Relaxed surfaces of InP (F-43m)

Miller indices refer to the conventional cell with roughly a = 5.9 Å. A slab's termination, or an adsorbate's site, needn't be the most stable one. Unless it was free, the lattice is the bulk crystal's, which may come from another functional.

A (110) slab (10 In and 10 P atoms), relaxed in r2SCAN+rVV10 with the first 4 atoms held:
20
Lattice="4.1618 0 0 0 5.8857 0 0 0 33.0683" pbc="T T F"
In 0 0 15.494
P 2.081 1.471 15.494
In 2.081 2.943 17.575
P 0 4.414 17.575
P 2.081 1.636 6.937
In 0 0.4 7.605
In 2.081 2.924 9.155
P 0 4.397 9.272
P 2.081 1.482 11.299
In 0 5.883 11.366
In 2.081 2.928 13.397
P 0 4.402 13.426
P 2.081 1.459 19.642
In 0 5.87 19.671
In 2.081 2.94 21.703
P 0 4.425 21.769
P 2.081 1.454 23.796
In 0 5.867 23.913
In 2.081 3.343 25.463
P 0 4.579 26.131
